Relaxed structures from a DFT study of H2 adsorbed on Al-terminated Al3Ti(110)

They can include metastable forms and reference structures, such as a clean host or a free molecule. Learned potentials proposed many of the starting structures, and made any amorphous part.

A slab (Al66H2Ti18), relaxed in rev-vdW-DF2 with the first 48 atoms held:
86
Lattice="10.842 0 0 -2.7105 12.9145 0 0 0 25" pbc="T T F"
Al 1.355 2.152 6
Al 4.066 2.152 6
Al 6.776 2.152 6
Al 9.487 2.152 6
Al -1.355 6.457 6
Al 1.355 6.457 6
Al 4.066 6.457 6
Al 6.776 6.457 6
Al -1.355 10.762 6
Al 1.355 10.762 6
Al 4.066 10.762 6
Al 6.776 10.762 6
Al 0 0 7.355
Ti 2.711 0 7.355
Al 5.421 0 7.355
Ti 8.132 0 7.355
Ti 0 4.305 7.355
Al 2.71 4.305 7.355
Ti 5.421 4.305 7.355
Al 8.132 4.305 7.355
Al 0 8.61 7.355
Ti 2.711 8.61 7.355
Al 5.421 8.61 7.355
Ti 8.131 8.61 7.355
Al 1.355 2.152 8.71
Al 4.066 2.152 8.71
Al 6.776 2.152 8.71
Al 9.487 2.152 8.71
Al -1.355 6.457 8.71
Al 1.355 6.457 8.71
Al 4.066 6.457 8.71
Al 6.776 6.457 8.71
Al -1.355 10.762 8.71
Al 1.355 10.762 8.71
Al 4.066 10.762 8.71
Al 6.776 10.762 8.71
Ti 0 0 10.066
Al 2.711 0 10.066
Ti 5.421 0 10.066
Al 8.132 0 10.066
Al 0 4.305 10.066
Ti 2.71 4.305 10.066
Al 5.421 4.305 10.066
Ti 8.132 4.305 10.066
Ti 0 8.61 10.066
Al 2.711 8.61 10.066
Ti 5.421 8.61 10.066
Al 8.131 8.61 10.066
Al 1.355 2.152 11.407
Al 4.066 2.152 11.407
Al 6.776 2.152 11.408
Al 9.487 2.152 11.408
Al -1.355 6.457 11.408
Al 1.355 6.457 11.408
Al 4.066 6.457 11.407
Al 6.776 6.457 11.408
Al -1.355 10.762 11.408
Al 1.355 10.762 11.407
Al 4.066 10.762 11.408
Al 6.776 10.762 11.408
Ti 2.711 0 12.782
Ti 8.132 0 12.782
Ti 0 4.305 12.782
Ti 5.421 4.305 12.782
Ti 2.711 8.61 12.782
Ti 8.132 8.61 12.782
Al 0 0 12.962
Al 5.421 0 12.962
Al 2.711 4.305 12.963
Al 8.132 4.305 12.962
Al 0 8.61 12.962
Al 5.421 8.61 12.962
Al 1.355 2.152 14.06
Al 4.066 2.151 14.06
Al 6.776 2.153 14.061
Al 9.487 2.153 14.062
Al -1.355 6.457 14.061
Al 1.355 6.457 14.061
Al 4.066 6.459 14.059
Al 6.776 6.457 14.062
Al -1.355 10.762 14.061
Al 1.355 10.762 14.06
Al 4.066 10.762 14.061
Al 6.776 10.762 14.061
H 2.988 4.322 16.735
H 2.773 4.324 17.456

A slab (Al66H2Ti18), relaxed in rev-vdW-DF2 with the first 48 atoms held:
86
Lattice="10.842 0 0 -2.7105 12.9145 0 0 0 25" pbc="T T F"
Al 1.355 2.152 6
Al 4.066 2.152 6
Al 6.776 2.152 6
Al 9.487 2.152 6
Al -1.355 6.457 6
Al 1.355 6.457 6
Al 4.066 6.457 6
Al 6.776 6.457 6
Al -1.355 10.762 6
Al 1.355 10.762 6
Al 4.066 10.762 6
Al 6.776 10.762 6
Al 0 0 7.355
Ti 2.711 0 7.355
Al 5.421 0 7.355
Ti 8.132 0 7.355
Ti 0 4.305 7.355
Al 2.71 4.305 7.355
Ti 5.421 4.305 7.355
Al 8.132 4.305 7.355
Al 0 8.61 7.355
Ti 2.711 8.61 7.355
Al 5.421 8.61 7.355
Ti 8.131 8.61 7.355
Al 1.355 2.152 8.71
Al 4.066 2.152 8.71
Al 6.776 2.152 8.71
Al 9.487 2.152 8.71
Al -1.355 6.457 8.71
Al 1.355 6.457 8.71
Al 4.066 6.457 8.71
Al 6.776 6.457 8.71
Al -1.355 10.762 8.71
Al 1.355 10.762 8.71
Al 4.066 10.762 8.71
Al 6.776 10.762 8.71
Ti 0 0 10.066
Al 2.711 0 10.066
Ti 5.421 0 10.066
Al 8.132 0 10.066
Al 0 4.305 10.066
Ti 2.71 4.305 10.066
Al 5.421 4.305 10.066
Ti 8.132 4.305 10.066
Ti 0 8.61 10.066
Al 2.711 8.61 10.066
Ti 5.421 8.61 10.066
Al 8.131 8.61 10.066
Al 1.355 2.152 11.407
Al 4.066 2.153 11.408
Al 6.776 2.153 11.408
Al 9.487 2.152 11.408
Al -1.355 6.457 11.408
Al 1.355 6.457 11.408
Al 4.066 6.457 11.408
Al 6.776 6.457 11.408
Al -1.355 10.762 11.408
Al 1.355 10.762 11.407
Al 4.066 10.762 11.408
Al 6.776 10.762 11.408
Ti 2.711 0.001 12.782
Ti 8.132 0 12.782
Ti 0 4.305 12.782
Ti 5.421 4.305 12.782
Ti 2.71 8.61 12.782
Ti 8.132 8.61 12.782
Al 0 0 12.962
Al 5.421 0.001 12.962
Al 2.711 4.305 12.962
Al 8.132 4.305 12.962
Al 0 8.61 12.964
Al 5.421 8.61 12.962
Al 1.355 2.153 14.06
Al 4.066 2.153 14.061
Al 6.776 2.153 14.061
Al 9.487 2.153 14.061
Al -1.355 6.457 14.06
Al 1.355 6.457 14.061
Al 4.066 6.458 14.061
Al 6.776 6.458 14.062
Al -1.355 10.763 14.06
Al 1.355 10.764 14.058
Al 4.066 10.762 14.062
Al 6.776 10.762 14.061
H 0.226 8.702 16.75
H 0.088 8.718 17.49

A slab (Al66H2Ti18), relaxed in rev-vdW-DF2 with the first 48 atoms held:
86
Lattice="10.842 0 0 -2.7105 12.9145 0 0 0 25" pbc="T T F"
Al 1.355 2.152 6
Al 4.066 2.152 6
Al 6.776 2.152 6
Al 9.487 2.152 6
Al -1.355 6.457 6
Al 1.355 6.457 6
Al 4.066 6.457 6
Al 6.776 6.457 6
Al -1.355 10.762 6
Al 1.355 10.762 6
Al 4.066 10.762 6
Al 6.776 10.762 6
Al 0 0 7.355
Ti 2.711 0 7.355
Al 5.421 0 7.355
Ti 8.132 0 7.355
Ti 0 4.305 7.355
Al 2.71 4.305 7.355
Ti 5.421 4.305 7.355
Al 8.132 4.305 7.355
Al 0 8.61 7.355
Ti 2.711 8.61 7.355
Al 5.421 8.61 7.355
Ti 8.131 8.61 7.355
Al 1.355 2.152 8.71
Al 4.066 2.152 8.71
Al 6.776 2.152 8.71
Al 9.487 2.152 8.71
Al -1.355 6.457 8.71
Al 1.355 6.457 8.71
Al 4.066 6.457 8.71
Al 6.776 6.457 8.71
Al -1.355 10.762 8.71
Al 1.355 10.762 8.71
Al 4.066 10.762 8.71
Al 6.776 10.762 8.71
Ti 0 0 10.066
Al 2.711 0 10.066
Ti 5.421 0 10.066
Al 8.132 0 10.066
Al 0 4.305 10.066
Ti 2.71 4.305 10.066
Al 5.421 4.305 10.066
Ti 8.132 4.305 10.066
Ti 0 8.61 10.066
Al 2.711 8.61 10.066
Ti 5.421 8.61 10.066
Al 8.131 8.61 10.066
Al 1.355 2.152 11.407
Al 4.066 2.152 11.408
Al 6.776 2.152 11.408
Al 9.487 2.152 11.408
Al -1.355 6.457 11.407
Al 1.355 6.457 11.407
Al 4.066 6.457 11.408
Al 6.776 6.457 11.408
Al -1.355 10.762 11.408
Al 1.355 10.762 11.407
Al 4.066 10.762 11.408
Al 6.776 10.762 11.408
Ti 2.711 0 12.782
Ti 8.132 0 12.782
Ti 0 4.305 12.782
Ti 5.421 4.305 12.782
Ti 2.71 8.61 12.782
Ti 8.132 8.61 12.782
Al 0 0 12.962
Al 5.421 0.001 12.962
Al 2.711 4.304 12.962
Al 8.132 4.305 12.962
Al 0 8.61 12.964
Al 5.421 8.61 12.962
Al 1.355 2.152 14.06
Al 4.066 2.153 14.061
Al 6.777 2.152 14.061
Al 9.487 2.152 14.061
Al -1.355 6.457 14.06
Al 1.356 6.456 14.06
Al 4.066 6.458 14.061
Al 6.777 6.458 14.062
Al -1.355 10.762 14.061
Al 1.356 10.764 14.059
Al 4.066 10.762 14.062
Al 6.777 10.762 14.061
H 0.309 8.608 16.754
H 0.113 8.612 17.48

A slab (Al66H2Ti18), relaxed in rev-vdW-DF2 with the first 48 atoms held:
86
Lattice="10.842 0 0 -2.7105 12.9145 0 0 0 25" pbc="T T F"
Al 1.355 2.152 6
Al 4.066 2.152 6
Al 6.776 2.152 6
Al 9.487 2.152 6
Al -1.355 6.457 6
Al 1.355 6.457 6
Al 4.066 6.457 6
Al 6.776 6.457 6
Al -1.355 10.762 6
Al 1.355 10.762 6
Al 4.066 10.762 6
Al 6.776 10.762 6
Al 0 0 7.355
Ti 2.711 0 7.355
Al 5.421 0 7.355
Ti 8.132 0 7.355
Ti 0 4.305 7.355
Al 2.71 4.305 7.355
Ti 5.421 4.305 7.355
Al 8.132 4.305 7.355
Al 0 8.61 7.355
Ti 2.711 8.61 7.355
Al 5.421 8.61 7.355
Ti 8.131 8.61 7.355
Al 1.355 2.152 8.71
Al 4.066 2.152 8.71
Al 6.776 2.152 8.71
Al 9.487 2.152 8.71
Al -1.355 6.457 8.71
Al 1.355 6.457 8.71
Al 4.066 6.457 8.71
Al 6.776 6.457 8.71
Al -1.355 10.762 8.71
Al 1.355 10.762 8.71
Al 4.066 10.762 8.71
Al 6.776 10.762 8.71
Ti 0 0 10.066
Al 2.711 0 10.066
Ti 5.421 0 10.066
Al 8.132 0 10.066
Al 0 4.305 10.066
Ti 2.71 4.305 10.066
Al 5.421 4.305 10.066
Ti 8.132 4.305 10.066
Ti 0 8.61 10.066
Al 2.711 8.61 10.066
Ti 5.421 8.61 10.066
Al 8.131 8.61 10.066
Al 1.355 2.152 11.407
Al 4.066 2.152 11.408
Al 6.776 2.152 11.408
Al 9.487 2.152 11.408
Al -1.355 6.457 11.408
Al 1.355 6.457 11.408
Al 4.066 6.457 11.407
Al 6.776 6.457 11.408
Al -1.355 10.762 11.408
Al 1.355 10.762 11.407
Al 4.066 10.762 11.408
Al 6.776 10.762 11.408
Ti 2.711 -0.001 12.782
Ti 8.132 0 12.782
Ti 0 4.305 12.782
Ti 5.421 4.305 12.782
Ti 2.711 8.61 12.782
Ti 8.132 8.61 12.782
Al 0 0 12.962
Al 5.421 0 12.962
Al 2.711 4.305 12.964
Al 8.132 4.305 12.962
Al 0 8.61 12.962
Al 5.421 8.61 12.962
Al 1.355 2.151 14.059
Al 4.066 2.151 14.06
Al 6.776 2.153 14.061
Al 9.487 2.153 14.062
Al -1.355 6.457 14.061
Al 1.356 6.458 14.061
Al 4.066 6.458 14.06
Al 6.776 6.457 14.062
Al -1.355 10.762 14.061
Al 1.355 10.762 14.06
Al 4.066 10.762 14.061
Al 6.776 10.762 14.061
H 2.709 4.283 16.732
H 2.709 4.266 17.484

A slab (Al66H2Ti18), relaxed in rev-vdW-DF2 with the first 48 atoms held:
86
Lattice="10.842 0 0 -2.7105 12.9145 0 0 0 25" pbc="T T F"
Al 1.355 2.152 6
Al 4.066 2.152 6
Al 6.776 2.152 6
Al 9.487 2.152 6
Al -1.355 6.457 6
Al 1.355 6.457 6
Al 4.066 6.457 6
Al 6.776 6.457 6
Al -1.355 10.762 6
Al 1.355 10.762 6
Al 4.066 10.762 6
Al 6.776 10.762 6
Al 0 0 7.355
Ti 2.711 0 7.355
Al 5.421 0 7.355
Ti 8.132 0 7.355
Ti 0 4.305 7.355
Al 2.71 4.305 7.355
Ti 5.421 4.305 7.355
Al 8.132 4.305 7.355
Al 0 8.61 7.355
Ti 2.711 8.61 7.355
Al 5.421 8.61 7.355
Ti 8.131 8.61 7.355
Al 1.355 2.152 8.71
Al 4.066 2.152 8.71
Al 6.776 2.152 8.71
Al 9.487 2.152 8.71
Al -1.355 6.457 8.71
Al 1.355 6.457 8.71
Al 4.066 6.457 8.71
Al 6.776 6.457 8.71
Al -1.355 10.762 8.71
Al 1.355 10.762 8.71
Al 4.066 10.762 8.71
Al 6.776 10.762 8.71
Ti 0 0 10.066
Al 2.711 0 10.066
Ti 5.421 0 10.066
Al 8.132 0 10.066
Al 0 4.305 10.066
Ti 2.71 4.305 10.066
Al 5.421 4.305 10.066
Ti 8.132 4.305 10.066
Ti 0 8.61 10.066
Al 2.711 8.61 10.066
Ti 5.421 8.61 10.066
Al 8.131 8.61 10.066
Al 1.355 2.152 11.407
Al 4.066 2.152 11.408
Al 6.776 2.152 11.408
Al 9.487 2.152 11.408
Al -1.355 6.457 11.408
Al 1.355 6.457 11.408
Al 4.066 6.457 11.407
Al 6.776 6.457 11.408
Al -1.355 10.762 11.408
Al 1.355 10.762 11.407
Al 4.066 10.762 11.408
Al 6.776 10.762 11.408
Ti 2.71 -0.001 12.782
Ti 8.131 0 12.782
Ti 0 4.305 12.782
Ti 5.421 4.305 12.782
Ti 2.71 8.61 12.782
Ti 8.131 8.61 12.782
Al 0 0 12.962
Al 5.421 0 12.962
Al 2.71 4.305 12.964
Al 8.131 4.305 12.962
Al 0 8.61 12.962
Al 5.421 8.61 12.962
Al 1.355 2.152 14.06
Al 4.066 2.151 14.06
Al 6.776 2.153 14.061
Al 9.487 2.153 14.062
Al -1.355 6.457 14.061
Al 1.355 6.458 14.061
Al 4.066 6.458 14.059
Al 6.776 6.457 14.062
Al -1.355 10.762 14.061
Al 1.355 10.762 14.06
Al 4.066 10.762 14.061
Al 6.776 10.762 14.061
H 2.779 4.293 16.735
H 2.705 4.312 17.484
